Computed properties of Ca2AsH (P4/nmm)

This crystal was derived from Ca2SbH (P4/nmm; itself a constructed crystal) by replacing Sb by As.

How was it computed?
Structure relaxed by HSE06 in the program VASP. Also run on that structure: PBEsol+SOC (GPAW). Relaxed separately: r2SCAN (VASP) and the machine-learned potential PET-OMat-S.

Computing times, on virtual CPUs of a shared Intel Xeon server
Method | k-points | One run
HSE06 (VASP) | 3×3×2 | not given
r2SCAN (VASP) | 5×5×3 | not given
PBEsol+SOC (GPAW) | 5×5×3 | 63 s on 2 CPUs
rSCAN (GPAW) | 5×5×3 | 2.6 min on 2 CPUs
PBE0 (VASP) | 3×3×2 | not given
PET-OMat-S | n/a | under 1 s on 1 CPU
One run is the wall time to compute the 8-atom cell from scratch, at fixed geometry with those k-points, plus any analysis of its bands, orbitals and charges, which differs between methods. Semilocal runs correct the energies, forces and stresses of HSE06 (VASP) for a coarse k-mesh, and a single run's time leaves them out.

The HSE06 k-mesh is coarse, which can put its gap about 0.1 eV off.

Where are the atoms?
The crystal is tetragonal (P4/nmm). Its primitive cell in POSCAR format:
Ca2AsH
1.0
4.4181 0 0
0 4.4181 0
0 0 8.2179
H Ca As
2 4 2
Direct
0.5 0 0.0887
0 0.5 0.9113
0 0 0
0.5 0.5 0
0.5 0 0.3593
0 0.5 0.6407
0.5 0 0.7246
0 0.5 0.2754

What is known of its stability?
At 0 K, PBEsol in the program VASP finds no imaginary vibration at the zone centre.

What does the calculation predict?
Property | Method and value
Band gap (eV) | HSE06 gives 1.48, r2SCAN gives 1.19, PBEsol+SOC gives 0.68
Formation energy (eV/atom) | HSE06 gives −1.033, r2SCAN gives −1.116, PET-OMat-S gives −0.941
Volume per atom (Å³) | HSE06 gives 20.05, r2SCAN gives 19.98, PET-OMat-S gives 20.22
Bulk modulus (GPa) | HSE06 gives 50, r2SCAN gives 52, PET-OMat-S gives 47
Harmonic-mean electron mass (m_e) | r2SCAN gives 0.579
Harmonic-mean hole mass (m_e) | r2SCAN gives 0.58

In HSE06 the gap is indirect. PBE0 typically makes a semiconductor's gap 0.5 eV too wide. The hybrid PBE0 in the program VASP disagrees on the band gap, giving 2.14 eV. LMBJ in the program VASP has no result, as it failed a test of convergence.